Relaxed structures: Pnnm Zr2Se(100) on P63/mmc Cr2AlC(0001)

2 cells of Zr2Se(100) on 17 of Cr2AlC(0001), with [001] along [5-4-10]; the film is strained by +3.9% and −1.3% in the plane and −1.0% along its normal. The learned potential PET-MAD placed the film on the substrate, for up to three pairs of terminations. DFT then relaxed up to 6 Å on each side of the interface, with the rest of the substrate held and the rest of the film rigid, and the same atoms of each slab alone.

The interface (34 Al, 34 C, 68 Cr, 24 Se and 48 Zr atoms), relaxed in r2SCAN+rVV10:
208
Lattice="-1.4121 7.3376 0 -15.5333 -2.4459 0 0 0 38.4" pbc="T T F"
Al -15.538 -0.809 7.041
Al -12.714 -0.809 7.041
Al -9.89 -0.809 7.041
Al -7.065 -0.809 7.041
Al -14.126 1.637 7.041
Al -11.302 1.637 7.041
Al -8.477 1.637 7.041
Al -5.653 1.637 7.041
Al -2.829 1.637 7.041
Al -15.538 4.082 7.041
Al -12.714 4.082 7.041
Al -9.89 4.082 7.041
Al -7.065 4.082 7.041
Al -4.241 4.082 7.041
Al -1.417 4.082 7.041
Al -5.653 6.528 7.041
Al -2.829 6.528 7.041
Cr -14.121 -1.628 9.217
Cr -11.297 -1.628 9.217
Cr -15.533 0.818 9.217
Cr -12.709 0.818 9.217
Cr -9.885 0.818 9.217
Cr -7.061 0.818 9.217
Cr -4.237 0.818 9.217
Cr -1.412 0.818 9.217
Cr -14.121 3.264 9.217
Cr -11.297 3.264 9.217
Cr -8.473 3.264 9.217
Cr -5.649 3.264 9.217
Cr -2.824 3.264 9.217
Cr -9.885 5.71 9.217
Cr -7.061 5.71 9.217
Cr -4.237 5.71 9.217
Cr -1.412 5.71 9.217
C -14.121 0.004 10.274
C -11.297 0.004 10.274
C -8.473 0.004 10.274
C -5.649 0.004 10.274
C -2.824 0.004 10.274
C 0 0.004 10.274
C -15.533 2.45 10.274
C -12.709 2.45 10.274
C -9.885 2.45 10.274
C -7.061 2.45 10.274
C -4.236 2.45 10.274
C -1.412 2.45 10.274
C -14.121 4.895 10.274
C -11.297 4.895 10.274
C -8.473 4.895 10.274
C -5.649 4.895 10.274
C -2.824 4.895 10.274
Cr -15.532 -0.813 11.356
Cr -12.708 -0.813 11.356
Cr -9.884 -0.813 11.356
Cr -7.06 -0.813 11.356
Cr -14.12 1.633 11.356
Cr -11.296 1.633 11.356
Cr -8.472 1.633 11.356
Cr -5.647 1.633 11.356
Cr -2.823 1.633 11.356
Cr -15.532 4.079 11.356
Cr -12.708 4.079 11.356
Cr -9.884 4.079 11.356
Cr -7.06 4.079 11.356
Cr -4.235 4.079 11.356
Cr -1.411 4.079 11.356
Cr -5.647 6.525 11.356
Cr -2.823 6.525 11.356
Al -11.357 -1.656 13.448
Al -9.947 0.824 13.412
Al -7.071 0.842 13.379
Al -4.174 0.827 13.408
Al -11.352 3.243 13.433
Al -2.768 3.25 13.445
Al -8.507 3.283 13.382
Al -5.604 3.278 13.387
Al -9.934 5.706 13.401
Al -7.035 5.74 13.379
Al -4.181 5.711 13.421
Al -14.135 -1.647 13.487
Al -15.514 0.793 13.49
Al -12.737 0.802 13.474
Al -1.375 0.807 13.464
Al -14.147 3.232 13.481
Al -1.388 5.694 13.483
Cr -7.07 -0.805 15.371
Cr -5.582 1.628 15.396
Cr -8.532 1.66 15.402
Cr -7.046 4.113 15.366
Cr -9.975 -0.799 15.462
Cr -9.949 4.059 15.459
Cr -4.151 4.076 15.476
Cr -5.579 6.543 15.451
Cr -12.75 -0.823 15.615
Cr -11.355 1.643 15.581
Cr -2.745 1.625 15.568
Cr -12.756 4.048 15.583
Cr -1.338 4.062 15.616
Cr -2.749 6.527 15.59
Cr -15.498 -0.831 15.661
Cr -14.112 1.619 15.662
Cr -15.512 4.05 15.651
C -8.512 0.018 16.428
C -5.621 -0.005 16.427
C -7.051 2.463 16.372
C -8.491 4.92 16.411
C -4.193 2.427 16.53
C -5.621 4.901 16.457
C -11.331 0.026 16.642
C -2.801 -0.015 16.629
C -9.901 2.456 16.584
C -11.348 4.884 16.553
C -2.768 4.868 16.622
C -1.373 2.452 16.725
C -14.117 4.909 16.727
C -14.128 -0.03 16.767
C -15.496 2.442 16.782
C -12.692 2.446 16.758
C -16.922 4.854 16.76
Cr -7.082 0.828 17.365
Cr -5.657 3.248 17.427
Cr -9.923 5.728 17.449
Cr -8.415 3.31 17.47
Cr -7.078 5.701 17.493
Cr -9.854 0.829 17.602
Cr -4.28 0.817 17.639
Cr -4.252 5.659 17.574
Cr -11.264 -1.589 17.689
Cr -1.416 0.806 17.731
Cr -2.856 3.247 17.689
Cr -11.232 3.31 17.728
Cr -14.117 -1.686 17.84
Cr -15.492 0.823 17.844
Cr -12.726 0.797 17.81
Cr -14.046 3.299 17.806
Cr -1.414 5.653 17.829
Se -6.881 3.955 19.27
Se -6.13 0.333 19.353
Se -3.306 4.724 19.64
Se -2.671 0.926 19.721
Zr -8.436 1.82 19.774
Zr -9.07 5.436 19.768
Zr -11.547 1.338 20.193
Zr -12.379 4.89 20.215
Zr -13.855 -0.665 20.34
Zr -4.813 2.493 20.284
Zr -14.548 2.633 20.31
Zr -5.586 6.121 20.302
Zr -1.282 3.046 20.494
Zr -1.914 6.812 20.581
Se -9.422 -0.281 21.189
Se -10.137 3.447 21.205
Zr -6.587 0.25 21.843
Zr -7.318 3.912 21.805
Zr -3.12 0.85 22.404
Zr -3.825 4.538 22.376
Se -1.044 4.964 22.639
Se -0.32 1.314 22.672
Zr -11.496 -0.503 22.971
Zr -12.205 3.181 22.968
Zr -9.234 1.703 23.108
Zr -9.944 5.374 23.14
Zr -14.247 1.005 23.252
Zr -14.961 4.661 23.262
Zr -5.574 2.338 23.925
Zr -6.288 5.994 23.924
Se -7.206 0.164 24.374
Zr -2.041 2.91 24.433
Se -7.911 3.825 24.36
Zr -2.747 6.579 24.433
Se -11.719 1.378 25.01
Se -12.425 5.047 25.01
Se -3.592 0.764 25.127
Se -4.298 4.432 25.127
Zr -9.461 -0.145 25.7
Zr -10.167 3.524 25.7
Se -15.321 0.773 25.89
Se -16.027 4.442 25.89
Zr -12.977 -0.726 26.311
Zr -13.684 2.943 26.311
Zr -6.047 0.388 26.732
Zr -6.753 4.057 26.732
Zr -0.995 1.121 27.186
Se -8.425 1.917 27.248
Zr -3.963 2.582 27.153
Zr -1.701 4.79 27.186
Se -9.131 5.586 27.248
Zr -4.669 6.251 27.153
Zr -11.248 1.464 27.794
Zr -11.954 5.133 27.794
Zr -14.614 0.882 28.532
Zr -15.32 4.55 28.532
Zr -8.774 -0.025 29.121
Zr -9.48 3.644 29.121
Zr -6.405 2.181 29.212
Se -1.94 2.854 29.217
Zr -7.111 5.85 29.212
Se -2.646 6.523 29.217
Zr -3.637 0.699 29.553
Zr -4.343 4.367 29.553
Zr -12.19 -0.593 30.014
Zr -12.896 3.076 30.014
Zr -15.546 -1.168 30.447
Zr -16.252 2.501 30.447
Se -10.556 1.569 30.544
Se -11.262 5.237 30.544
Se -14.133 0.979 31.334
Se -14.839 4.648 31.334

The strained slab of Pnnm Zr2Se(100) alone (24 Se and 48 Zr atoms), relaxed in r2SCAN+rVV10:
72
Lattice="-1.4121 7.3376 0 -15.5333 -2.4459 0 0 0 25.6" pbc="T T F"
Se -5.997 0.38 6.526
Se -6.703 4.049 6.526
Se -2.415 0.966 7.284
Se -3.121 4.635 7.284
Zr -8.139 1.902 7.432
Zr -8.845 5.57 7.432
Zr -4.744 2.477 7.863
Zr -5.45 6.146 7.863
Zr -11.701 1.322 8.266
Zr -12.41 4.99 8.268
Zr -13.781 -0.864 8.608
Zr -14.486 2.799 8.607
Se -9.288 -0.184 8.739
Zr -1.303 3.046 8.684
Se -9.994 3.485 8.739
Zr -2.008 6.716 8.684
Zr -6.464 0.294 9.339
Zr -7.17 3.963 9.339
Zr -3.078 0.86 10.067
Zr -3.784 4.529 10.067
Se -0.278 1.307 10.609
Se -0.984 4.976 10.609
Zr -11.337 -0.467 10.701
Zr -9.062 1.758 10.72
Zr -12.043 3.202 10.701
Zr -9.768 5.426 10.72
Zr -14.118 0.999 11.112
Zr -14.824 4.668 11.111
Zr -5.521 2.349 11.576
Zr -6.227 6.018 11.576
Se -7.133 0.189 11.999
Se -7.839 3.858 11.999
Zr -1.993 2.918 12.159
Zr -2.699 6.587 12.159
Se -11.67 1.386 12.735
Se -12.376 5.055 12.735
Se -3.544 0.772 12.852
Se -4.25 4.441 12.852
Zr -9.413 -0.136 13.426
Zr -10.119 3.533 13.426
Se -15.273 0.782 13.616
Se -15.979 4.45 13.616
Zr -12.929 -0.717 14.037
Zr -13.635 2.952 14.037
Zr -5.998 0.397 14.457
Zr -6.704 4.066 14.457
Zr -0.946 1.13 14.911
Zr -3.914 2.591 14.879
Zr -1.652 4.798 14.911
Zr -4.62 6.26 14.879
Se -8.376 1.926 14.974
Se -9.082 5.594 14.974
Zr -11.199 1.473 15.52
Zr -11.905 5.142 15.52
Zr -14.566 0.89 16.258
Zr -15.272 4.559 16.258
Zr -8.726 -0.016 16.846
Zr -9.432 3.652 16.846
Zr -6.356 2.189 16.937
Se -1.891 2.863 16.942
Zr -7.062 5.858 16.937
Se -2.597 6.532 16.942
Zr -3.588 0.707 17.278
Zr -4.295 4.376 17.278
Zr -12.142 -0.585 17.74
Zr -12.848 3.084 17.74
Zr -15.498 -1.159 18.172
Zr -16.204 2.51 18.172
Se -10.507 1.577 18.269
Se -11.213 5.246 18.269
Se -14.084 0.988 19.059
Se -14.79 4.656 19.059

The interface (34 Al, 34 C, 68 Cr, 24 Se and 48 Zr atoms), relaxed in r2SCAN+rVV10:
208
Lattice="-1.4121 7.3376 0 -15.5333 -2.4459 0 0 0 38.4" pbc="T T F"
Cr -15.531 -0.815 6.998
Cr -12.707 -0.815 6.998
Cr -9.883 -0.815 6.998
Cr -7.058 -0.815 6.998
Cr -14.119 1.631 6.998
Cr -11.295 1.631 6.998
Cr -8.47 1.631 6.998
Cr -5.646 1.631 6.998
Cr -2.822 1.631 6.998
Cr -15.531 4.077 6.998
Cr -12.707 4.077 6.998
Cr -9.883 4.077 6.998
Cr -7.058 4.077 6.998
Cr -4.234 4.077 6.998
Cr -1.41 4.077 6.998
Cr -5.646 6.523 6.998
Cr -2.822 6.523 6.998
C -15.532 -2.445 8.009
C -14.12 0.001 8.009
C -11.295 0.001 8.009
C -8.471 0.001 8.009
C -5.647 0.001 8.009
C -2.823 0.001 8.009
C -15.532 2.447 8.009
C -12.707 2.447 8.009
C -9.883 2.447 8.009
C -7.059 2.447 8.009
C -4.235 2.447 8.009
C -1.411 2.447 8.009
C -14.12 4.893 8.009
C -11.295 4.893 8.009
C -8.471 4.893 8.009
C -5.647 4.893 8.009
C -2.823 4.893 8.009
Cr -14.117 -1.629 9.103
Cr -11.293 -1.629 9.103
Cr -15.529 0.817 9.103
Cr -12.705 0.817 9.103
Cr -9.881 0.817 9.103
Cr -7.057 0.816 9.103
Cr -4.232 0.816 9.103
Cr -1.408 0.816 9.103
Cr -14.117 3.262 9.103
Cr -11.293 3.262 9.103
Cr -8.469 3.262 9.103
Cr -5.645 3.262 9.103
Cr -2.82 3.262 9.103
Cr -9.881 5.708 9.103
Cr -7.057 5.708 9.103
Cr -4.232 5.708 9.103
Cr -1.408 5.708 9.103
Al -15.533 -0.815 11.203
Al -12.709 -0.815 11.203
Al -9.885 -0.815 11.203
Al -7.061 -0.815 11.203
Al -14.121 1.631 11.203
Al -11.297 1.631 11.203
Al -8.473 1.631 11.203
Al -5.649 1.631 11.203
Al -2.824 1.631 11.203
Al -15.533 4.076 11.203
Al -12.709 4.076 11.203
Al -9.885 4.076 11.203
Al -7.061 4.076 11.203
Al -4.236 4.076 11.203
Al -1.412 4.076 11.203
Al -5.649 6.522 11.203
Al -2.824 6.522 11.203
Cr -11.311 -1.651 13.22
Cr -12.731 0.798 13.223
Cr -9.861 0.805 13.237
Cr -11.281 3.241 13.233
Cr -14.162 3.251 13.243
Cr -14.172 -1.641 13.267
Cr -15.589 0.811 13.287
Cr -7.017 0.822 13.285
Cr -4.215 0.834 13.329
Cr -1.432 0.835 13.332
Cr -8.435 3.261 13.288
Cr -5.627 3.271 13.328
Cr -2.828 3.263 13.339
Cr -9.854 5.69 13.253
Cr -7.028 5.701 13.307
Cr -4.229 5.718 13.322
Cr -1.445 5.712 13.306
C -14.161 0.001 14.305
C -11.303 -0.025 14.264
C -8.446 -0.013 14.303
C -15.563 2.449 14.35
C -12.72 2.426 14.27
C -9.867 2.435 14.31
C -14.152 4.878 14.292
C -11.292 4.867 14.28
C -5.619 0.008 14.38
C -2.81 0.018 14.418
C -0.017 0.015 14.391
C -7.024 2.453 14.389
C -4.222 2.455 14.429
C -1.43 2.456 14.436
C -8.446 4.876 14.364
C -5.631 4.895 14.412
C -2.824 4.903 14.412
Cr -12.739 -0.819 15.32
Cr -9.887 -0.847 15.317
Cr -14.132 1.628 15.342
Cr -11.298 1.587 15.318
Cr -12.721 4.053 15.306
Cr -7.042 -0.823 15.395
Cr -8.45 1.612 15.378
Cr -15.539 4.082 15.421
Cr -9.89 4.07 15.389
Cr -15.525 -0.789 15.472
Cr -5.626 1.636 15.491
Cr -2.828 1.639 15.546
Cr -7.05 4.076 15.498
Cr -4.22 4.083 15.483
Cr -1.409 4.098 15.487
Cr -5.626 6.54 15.459
Cr -2.811 6.541 15.479
Al -11.367 -1.708 17.206
Al -9.801 0.74 17.199
Al -12.777 0.77 17.325
Al -11.432 3.093 17.262
Al -7.03 0.735 17.384
Al -8.581 3.211 17.43
Al -14.164 3.286 17.418
Al -9.905 5.735 17.368
Al -14.186 -1.68 17.533
Al -4.229 5.748 17.507
Al -6.978 5.774 17.482
Al -15.485 0.904 17.565
Al -5.532 3.303 17.628
Al -1.432 0.885 17.71
Al -1.482 5.787 17.703
Al -4.276 0.803 17.767
Al -2.778 3.395 17.763
Se -10.746 0.699 19.348
Se -11.51 4.461 19.304
Zr -12.4 -1.383 19.767
Se -7.232 1.325 19.787
Zr -13.066 2.16 19.763
Se -7.969 4.935 19.759
Zr -15.59 -2.011 20.297
Zr -0.844 4.167 20.292
Zr -3.632 5.434 20.334
Zr -8.755 -0.842 20.446
Zr -2.947 1.891 20.434
Zr -9.51 2.83 20.425
Zr -5.125 -0.302 20.627
Zr -5.907 3.378 20.827
Se -14.8 3.82 21.136
Se -14.161 0.161 21.177
Zr -11.993 4.294 21.847
Zr -11.282 0.627 21.875
Zr -7.756 1.2 22.487
Zr -8.466 4.884 22.482
Se -4.934 1.594 22.738
Se -5.656 5.32 22.76
Zr -13.175 -1.581 23.091
Zr -13.882 2.104 23.101
Zr -0.587 2.312 23.056
Zr -1.267 5.972 23.051
Zr -2.616 0.115 23.318
Zr -3.335 3.779 23.322
Zr -9.519 -0.981 23.991
Zr -10.238 2.69 23.991
Se -11.862 0.519 24.422
Se -12.565 4.196 24.411
Zr -5.983 -0.406 24.499
Zr -6.689 3.263 24.499
Se -0.128 0.508 25.076
Se -0.834 4.177 25.076
Se -8.24 1.116 25.192
Se -8.946 4.785 25.192
Zr -14.109 0.208 25.766
Zr -14.815 3.877 25.766
Se -3.73 -0.097 25.956
Se -4.436 3.572 25.956
Zr -2.092 2.073 26.377
Zr -2.799 5.742 26.377
Zr -10.695 0.741 26.798
Zr -11.401 4.41 26.798
Zr -7.905 -0.734 27.219
Zr -8.611 2.935 27.219
Se -12.367 -1.399 27.314
Zr -5.643 1.474 27.251
Se -13.073 2.27 27.314
Zr -6.349 5.143 27.251
Zr -15.19 -1.852 27.86
Zr -15.896 1.817 27.86
Zr -3.023 0.012 28.598
Zr -3.729 3.68 28.598
Zr -13.422 0.328 29.187
Zr -14.128 3.997 29.187
Zr -10.347 -1.135 29.277
Se -5.882 -0.462 29.283
Zr -11.053 2.534 29.277
Se -6.588 3.207 29.283
Zr -8.285 1.051 29.619
Zr -8.991 4.72 29.619
Zr -1.305 2.206 30.08
Zr -2.011 5.874 30.08
Zr -4.661 1.631 30.512
Zr -5.367 5.3 30.512
Se -14.498 -1.747 30.609
Se -15.204 1.921 30.609
Se -2.541 0.109 31.4
Se -3.247 3.778 31.4
